Relaxed crystal structures

La5Os2O12 (C2/m), relaxed in r2SCAN:
{"group": "C2/m", "cell": {"a": 13.148, "b": 5.789, "c": 7.954, "beta": 107.78}, "sites": [["La", "2a", 0, 0, 0], ["La", "4i", 0.3082, 0, 0.1462], ["La", "4i", 0.3122, 0, 0.6663], ["Os", "4h", 0, 0.2185, 0.5], ["O", "4i", 0.001, 0, 0.6927], ["O", "4i", 0.501, 0, 0.6585], ["O", "8j", 0.1554, 0.2503, 0.0774], ["O", "8j", 0.1576, 0.2437, 0.5776]]}

La5Os2O12 (C2/m), relaxed in HSE06:
{"group": "C2/m", "cell": {"a": 13.089, "b": 5.774, "c": 7.937, "beta": 107.79}, "sites": [["La", "2a", 0, 0, 0], ["La", "4i", 0.3082, 0, 0.1459], ["La", "4i", 0.3119, 0, 0.6664], ["Os", "4h", 0, 0.2177, 0.5], ["O", "4i", 0.0009, 0, 0.692], ["O", "4i", 0.5009, 0, 0.6577], ["O", "8j", 0.1555, 0.2503, 0.0776], ["O", "8j", 0.1573, 0.244, 0.5774]]}

La3Re2O10 (C2/m), relaxed in r2SCAN:
{"group": "C2/m", "cell": {"a": 7.898, "b": 7.853, "c": 7.134, "beta": 115.21}, "sites": [["La", "2a", 0, 0, 0], ["La", "4h", 0, 0.2581, 0.5], ["Re", "4i", 0.3659, 0, 0.8257], ["O", "4i", 0.0963, 0, 0.7195], ["O", "4i", 0.3289, 0, 0.5294], ["O", "4i", 0.354, 0, 0.096], ["O", "8j", 0.1336, 0.2648, 0.2122]]}
